Relaxed point defects in N7Ti6In2 (P-3m1)

Each is one defect in a periodic cell, named by the atoms that it adds and removes. Nearby atoms may have rearranged, and its site needn't be the most stable one. Unless it was free, the lattice is the bulk crystal's, which may come from another functional.

One Ti vacancy (In18N63Ti53), relaxed in r2SCAN:
134
Lattice="-9.0682 0 0 4.5341 -7.8533 0 -13.6023 7.8533 21.7593" pbc="T T T"
N 0 -5.234 0
N -4.534 -2.62 0.004
N -1.51 -2.619 0
N 1.51 -2.619 0
N -6.048 0.001 0.004
N -3.02 0.001 0.004
Ti -1.575 -6.108 1.219
Ti 1.575 -6.108 1.219
Ti -6.014 -3.546 1.219
Ti -3.054 -3.546 1.219
Ti 0 -3.49 1.21
Ti -7.589 -0.818 1.219
Ti -1.479 -0.818 1.219
Ti -4.534 -0.873 1.262
N 0 -6.974 2.418
N -1.511 -4.363 2.42
N 1.511 -4.363 2.42
N -6.051 -1.748 2.418
N -3.017 -1.748 2.418
N 0 -1.746 2.42
N -4.534 -4.309 2.458
N -7.51 0.846 2.458
N -1.558 0.846 2.458
Ti -6.005 -5.259 3.561
Ti -3.063 -5.259 3.561
Ti 0 -5.254 3.613
Ti -7.541 -2.609 3.613
Ti -1.527 -2.609 3.613
Ti -9.068 0.047 3.561
Ti -4.534 -2.579 3.654
Ti -6.012 -0.02 3.654
Ti -3.057 -0.02 3.654
N -4.534 -6.108 4.825
N -1.509 -6.106 4.835
N 1.509 -6.106 4.835
N -6.048 -3.489 4.835
N -3.02 -3.489 4.835
N 0 -3.49 4.83
N -7.557 -0.875 4.835
N -1.511 -0.875 4.835
N -4.534 -0.873 4.89
Ti -4.534 -4.362 6.147
Ti -10.581 0.872 6.147
Ti -7.556 0.872 6.147
Ti -7.556 -4.364 6.164
Ti -1.513 -4.364 6.164
Ti -9.068 -1.744 6.164
Ti -6.035 -1.739 6.163
Ti -3.034 -1.739 6.163
Ti -4.534 0.86 6.163
N -6.044 -5.236 7.098
N -3.024 -5.236 7.098
N 0 -5.227 7.107
N -7.564 -2.622 7.107
N -4.534 -2.633 7.118
N -1.504 -2.622 7.107
N -9.068 0.001 7.098
N -6.058 0.007 7.118
N -3.01 0.007 7.118
In -10.578 -2.619 9.334
In -7.558 -2.619 9.334
In -4.534 -2.621 9.343
In -12.088 0.002 9.343
In -9.068 0.001 9.333
In -6.048 0.002 9.343
In -13.602 2.619 9.334
In -10.579 2.617 9.333
In -7.558 2.617 9.333
In -10.579 -2.618 12.415
In -7.557 -2.618 12.415
In -4.534 -2.62 12.416
In -12.089 0.001 12.416
In -9.068 0 12.42
In -6.048 0.001 12.416
In -13.602 2.618 12.415
In -10.58 2.618 12.42
In -7.557 2.618 12.42
N -13.602 2.615 14.649
N -15.116 5.237 14.649
N -12.089 5.237 14.649
N -15.115 0.001 14.651
N -12.089 0.001 14.651
N -9.068 0 14.653
N -16.625 2.618 14.653
N -10.58 2.618 14.653
N -18.136 5.234 14.651
Ti -13.602 -0.873 15.565
Ti -10.58 -0.873 15.61
Ti -7.557 -0.873 15.61
Ti -15.113 1.745 15.61
Ti -12.091 1.745 15.61
Ti -9.068 1.745 15.581
Ti -16.625 4.363 15.61
Ti -13.602 4.363 15.569
Ti -10.58 4.363 15.61
N -15.109 -1.742 16.917
N -12.096 -1.742 16.917
N -9.068 -1.74 16.912
N -13.602 0.867 16.917
N -10.575 0.875 16.925
N -7.562 0.875 16.925
N -15.118 3.488 16.912
N -12.087 3.488 16.912
N -9.068 3.485 16.925
Ti -15.1 -0.008 18.148
Ti -12.105 -0.008 18.148
Ti -13.602 2.646 18.133
Ti -15.089 5.221 18.133
Ti -12.115 5.221 18.133
Ti -18.136 5.251 18.148
Ti -9.068 0.009 18.151
Ti -16.633 2.613 18.151
Ti -10.572 2.613 18.151
N -16.623 -0.866 19.342
N -10.582 -0.866 19.342
N -18.136 1.745 19.35
N -15.119 1.74 19.342
N -12.086 1.74 19.342
N -19.641 4.361 19.342
N -16.632 4.361 19.342
N -13.602 4.363 19.306
N -18.136 6.981 19.347
Ti -13.602 0.867 20.538
Ti -15.081 3.509 20.503
Ti -12.124 3.509 20.503
Ti -19.643 6.111 20.538
Ti -16.63 6.111 20.538
Ti -13.602 6.07 20.503
Ti -16.673 0.901 20.611
Ti -10.531 0.901 20.611
Ti -18.136 3.434 20.611
N -16.57 2.65 21.723
N -10.635 2.65 21.723
N -13.602 7.79 21.723
